Relaxed structures: P21 HfZrO4(001) [ferroelectric hafnia (100)] on Ia-3 Lu2O3(100)

4 cells of HfZrO4(001) on 1 of Lu2O3(100), with [010] along [001]; the film is strained by +1.6% and +1.2% in the plane and −0.8% along its normal. The learned potential PET-MAD placed the film on the substrate, for up to three pairs of terminations. DFT then relaxed up to 6 Å on each side of the interface, with the rest of the substrate held and the rest of the film rigid, and the same atoms of each slab alone.

The interface (Hf32Lu64O224Zr32), relaxed in r2SCAN+rVV10:
352
Lattice="10.2395 0 0 0 10.2395 0 0 0 57.6" pbc="T T F"
O 8.641 6.395 7.052
Lu 4.771 7.437 8.258
Lu 9.754 7.615 8.259
Lu 7.916 5.096 8.508
Lu 2.535 0.127 8.594
O 1.357 8.552 8.989
O 3.85 1.578 9.228
O 6.37 6.756 9.208
O 9.248 3.618 9.267
O 3.634 6.191 9.316
O 8.786 9.011 9.342
O 4.071 9.027 9.352
O 6.956 0.855 9.48
O 6.459 3.995 9.697
O 1.242 1.13 9.789
O 9.104 6.34 9.824
Lu 7.758 2.461 10.442
Lu 5.287 0.431 10.483
Lu 5.215 5.334 10.671
Lu 2.547 7.615 10.657
Lu 7.63 7.798 10.697
Lu 10.178 9.929 10.661
Lu 2.668 2.428 10.753
Lu 10.121 4.731 10.808
O 9.194 1.216 11.747
O 4.031 3.875 11.715
O 1.131 6.339 11.663
O 6.14 9.032 11.71
O 3.576 1.097 12.045
O 1.256 3.55 12.04
O 6.685 6.244 12.03
O 1.57 9.105 11.97
O 6.373 1.624 12.117
O 8.688 4.011 12.091
O 3.877 6.683 12.132
O 8.98 8.693 12.181
Lu 7.64 0.053 12.911
Lu 2.584 5.116 12.922
Lu 4.822 2.536 13.262
Lu 9.899 2.548 13.27
Lu 0.331 7.689 13.254
Lu 5.445 7.681 13.253
Lu 7.667 5.125 13.609
Lu 2.564 10.225 13.59
O 1.23 1.562 14.395
O 6.349 3.558 14.395
O 9.01 6.682 14.395
O 3.89 8.678 14.395
O 8.678 1.11 14.515
O 3.558 4.01 14.515
O 1.562 6.229 14.515
O 6.682 9.13 14.515
O 4.01 1.23 14.848
O 9.13 3.89 14.848
O 6.229 6.349 14.848
O 1.11 9.01 14.848
Lu 0 0.339 15.846
Lu 2.56 2.56 15.846
Lu 7.68 2.56 15.846
Lu 5.12 4.78 15.846
Lu 0 5.459 15.846
Lu 2.56 7.68 15.846
Lu 7.68 7.68 15.846
Lu 5.12 9.9 15.846
O 6.229 1.23 16.843
O 1.11 3.89 16.843
O 4.01 6.349 16.843
O 9.13 9.01 16.843
O 1.562 1.11 17.176
O 6.682 4.01 17.176
O 8.678 6.229 17.176
O 3.558 9.13 17.176
O 9.01 1.562 17.296
O 3.89 3.558 17.296
O 1.23 6.682 17.296
O 6.349 8.678 17.296
Lu 7.68 0 18.066
Lu 2.56 5.12 18.066
Lu 0.339 2.56 18.405
Lu 5.459 2.56 18.405
Lu 4.78 7.68 18.405
Lu 9.9 7.68 18.405
Lu 2.56 0 18.745
Lu 7.68 5.12 18.745
O 3.89 1.562 19.515
O 9.01 3.558 19.515
O 6.349 6.682 19.515
O 1.23 8.678 19.515
O 6.682 1.11 19.635
O 1.562 4.01 19.635
O 3.558 6.229 19.635
O 8.678 9.13 19.635
O 1.11 1.23 19.967
O 6.229 3.89 19.967
O 9.13 6.349 19.967
O 4.01 9.01 19.967
Lu 5.12 0.339 20.965
Lu 2.56 2.56 20.965
Lu 7.68 2.56 20.965
Lu 0 4.78 20.965
Lu 5.12 5.459 20.965
Lu 2.56 7.68 20.965
Lu 7.68 7.68 20.965
Lu 0 9.9 20.965
O 9.13 1.23 21.963
O 4.01 3.89 21.963
O 1.11 6.349 21.963
O 6.229 9.01 21.963
O 3.558 1.11 22.295
O 8.678 4.01 22.295
O 6.682 6.229 22.295
O 1.562 9.13 22.295
O 6.349 1.562 22.416
O 1.23 3.558 22.416
O 3.89 6.682 22.416
O 9.01 8.678 22.416
Lu 7.667 0.011 23.193
Lu 2.569 5.122 23.164
Lu 4.785 2.553 23.52
Lu 9.895 2.562 23.516
Lu 0.341 7.691 23.529
Lu 5.426 7.7 23.529
Lu 7.686 5.15 23.884
Lu 2.595 10.195 23.867
O 1.234 1.53 24.559
O 6.368 3.583 24.629
O 3.548 3.995 24.721
O 1.558 6.228 24.706
O 3.877 8.639 24.667
O 8.656 1.154 24.785
O 9.003 6.699 24.813
O 6.652 9.145 24.75
O 1.073 9.012 25.042
O 4.048 1.222 25.067
O 9.143 3.906 25.124
O 6.233 6.373 25.067
Lu 0.027 0.305 26.035
Lu 2.568 2.477 26.007
Lu 5.073 4.857 26.027
Lu 0.152 5.492 25.99
Lu 7.673 2.612 26.083
Lu 7.552 7.843 26.061
Lu 2.516 7.806 26.273
Lu 4.974 9.85 26.264
O 8.966 9.171 26.949
O 3.855 6.259 26.998
O 1.181 3.933 27.08
O 6.23 1.245 27.201
O 1.397 1.245 27.335
O 3.32 9.352 27.29
O 3.841 3.465 27.438
O 6.611 4.048 27.408
O 1.1 6.57 27.534
O 6.39 8.731 27.59
O 8.91 1.732 27.747
Lu 2.58 5.2 28.174
Lu 7.705 10.19 28.192
Lu 5.462 2.777 28.426
Lu 0.427 2.551 28.463
O 1.659 3.967 29.855
O 4.488 4.188 29.982
O 8.772 9.35 30.106
O 6.588 1.553 30.191
O 9.151 3.937 30.169
O 4.082 9.35 30.22
O 6.879 6.503 30.264
O 1.88 6.604 30.281
O 1.221 1.433 30.373
Hf 0.395 5.268 30.815
Hf 10.207 0.077 31.13
Hf 5.431 5.428 31.077
Hf 5.287 0.243 31.213
Hf 2.874 8.068 31.182
Hf 2.477 2.841 31.306
Hf 7.869 2.845 31.251
Hf 7.898 7.839 31.255
O 9.572 6.797 31.73
O 4.147 1.752 31.801
O 4.401 6.942 31.855
O 9.199 1.54 31.992
O 1.415 9.278 32.115
O 6.463 4.108 32.218
O 6.561 9.198 32.188
O 1.213 4.241 32.373
O 3.791 4.132 32.617
O 9.112 9.175 32.702
O 8.88 3.943 32.776
O 3.993 9.326 32.751
O 6.666 1.565 32.929
O 1.706 1.751 33
O 6.945 6.787 32.968
O 1.924 6.918 33.029
Zr 5.095 2.817 33.574
Zr 0.155 7.829 33.603
Zr 5.21 7.906 33.64
Zr 0.017 2.809 33.715
Zr 2.623 0.126 33.915
Zr 7.764 0.096 33.886
Zr 2.607 5.23 33.922
Zr 7.728 5.178 33.936
O 9.556 6.183 34.442
O 9.491 1.114 34.53
O 4.342 1.163 34.509
O 4.442 6.214 34.47
O 6.436 3.816 34.925
O 1.347 8.983 34.917
O 6.475 8.979 34.925
O 1.327 3.831 34.99
O 3.883 3.851 35.221
O 3.908 8.948 35.245
O 9.029 8.934 35.244
O 9.014 3.841 35.276
O 1.847 1.128 35.69
O 6.967 1.128 35.69
O 1.847 6.248 35.69
O 6.967 6.248 35.69
Hf 0.041 0.089 36.226
Hf 5.161 0.089 36.226
Hf 0.041 5.208 36.226
Hf 5.161 5.208 36.226
Hf 2.599 2.822 36.55
Hf 7.719 2.822 36.55
Hf 2.599 7.942 36.55
Hf 7.719 7.942 36.55
O 4.401 1.787 37.087
O 9.521 1.787 37.087
O 4.401 6.907 37.087
O 9.521 6.907 37.087
O 1.322 4.208 37.582
O 6.441 4.208 37.582
O 1.322 9.328 37.582
O 6.441 9.328 37.582
O 3.88 4.202 37.773
O 8.999 4.202 37.773
O 3.88 9.322 37.773
O 8.999 9.322 37.773
O 1.858 1.821 38.285
O 6.978 1.821 38.285
O 1.858 6.941 38.285
O 6.978 6.941 38.285
Zr 0.029 2.821 38.833
Zr 5.148 2.821 38.833
Zr 0.029 7.941 38.833
Zr 5.148 7.941 38.833
Zr 2.592 0.106 39.149
Zr 7.712 0.106 39.149
Zr 2.592 5.226 39.149
Zr 7.712 5.226 39.149
O 4.43 1.107 39.699
O 9.55 1.107 39.699
O 4.43 6.226 39.699
O 9.55 6.226 39.699
O 1.326 3.843 40.208
O 6.446 3.843 40.208
O 1.326 8.963 40.208
O 6.446 8.963 40.208
O 3.885 3.834 40.401
O 9.005 3.834 40.401
O 3.885 8.954 40.401
O 9.005 8.954 40.401
O 1.847 1.13 40.897
O 6.967 1.13 40.897
O 1.847 6.249 40.897
O 6.967 6.249 40.897
Hf 0.041 0.09 41.434
Hf 5.161 0.09 41.434
Hf 0.041 5.209 41.434
Hf 5.161 5.209 41.434
Hf 2.599 2.823 41.758
Hf 7.719 2.823 41.758
Hf 2.599 7.943 41.758
Hf 7.719 7.943 41.758
O 4.401 1.788 42.295
O 9.521 1.788 42.295
O 4.401 6.908 42.295
O 9.521 6.908 42.295
O 1.322 4.21 42.789
O 6.441 4.21 42.789
O 1.322 9.329 42.789
O 6.441 9.329 42.789
O 3.88 4.204 42.98
O 8.999 4.204 42.98
O 3.88 9.323 42.98
O 8.999 9.323 42.98
O 1.858 1.822 43.492
O 6.978 1.822 43.492
O 1.858 6.942 43.492
O 6.978 6.942 43.492
Zr 0.029 2.822 44.04
Zr 5.148 2.822 44.04
Zr 0.029 7.942 44.04
Zr 5.148 7.942 44.04
Zr 2.592 0.108 44.357
Zr 7.712 0.108 44.357
Zr 2.592 5.227 44.357
Zr 7.712 5.227 44.357
O 4.43 1.108 44.907
O 9.55 1.108 44.907
O 4.43 6.228 44.907
O 9.55 6.228 44.907
O 1.336 3.857 45.354
O 6.456 3.857 45.354
O 1.336 8.976 45.354
O 6.456 8.976 45.354
O 3.892 3.851 45.697
O 9.011 3.851 45.697
O 3.892 8.971 45.697
O 9.011 8.971 45.697
O 1.792 1.17 46.082
O 6.912 1.17 46.082
O 1.792 6.29 46.082
O 6.912 6.29 46.082
Hf 0.07 0.115 46.668
Hf 5.19 0.115 46.668
Hf 0.07 5.235 46.668
Hf 5.19 5.235 46.668
Hf 2.607 2.801 46.968
Hf 7.727 2.801 46.968
Hf 2.607 7.92 46.968
Hf 7.727 7.92 46.968
O 4.258 1.664 47.581
O 9.378 1.664 47.581
O 4.258 6.784 47.581
O 9.378 6.784 47.581
O 1.345 4.151 47.881
O 6.465 4.151 47.881
O 1.345 9.271 47.881
O 6.465 9.271 47.881
O 3.89 4.102 48.43
O 9.01 4.102 48.43
O 3.89 9.222 48.43
O 9.01 9.222 48.43
O 1.659 1.7 48.686
O 6.779 1.7 48.686
O 1.659 6.819 48.686
O 6.779 6.819 48.686
Zr 0.099 2.784 49.386
Zr 5.218 2.784 49.386
Zr 0.099 7.904 49.386
Zr 5.218 7.904 49.386
Zr 2.603 0.153 49.513
Zr 7.723 0.153 49.513
Zr 2.603 5.272 49.513
Zr 7.723 5.272 49.513
O 4.02 1.453 50.295
O 9.139 1.453 50.295
O 4.02 6.572 50.295
O 9.139 6.572 50.295
O 1.321 4.077 50.462
O 6.441 4.077 50.462
O 1.321 9.196 50.462
O 6.441 9.196 50.462
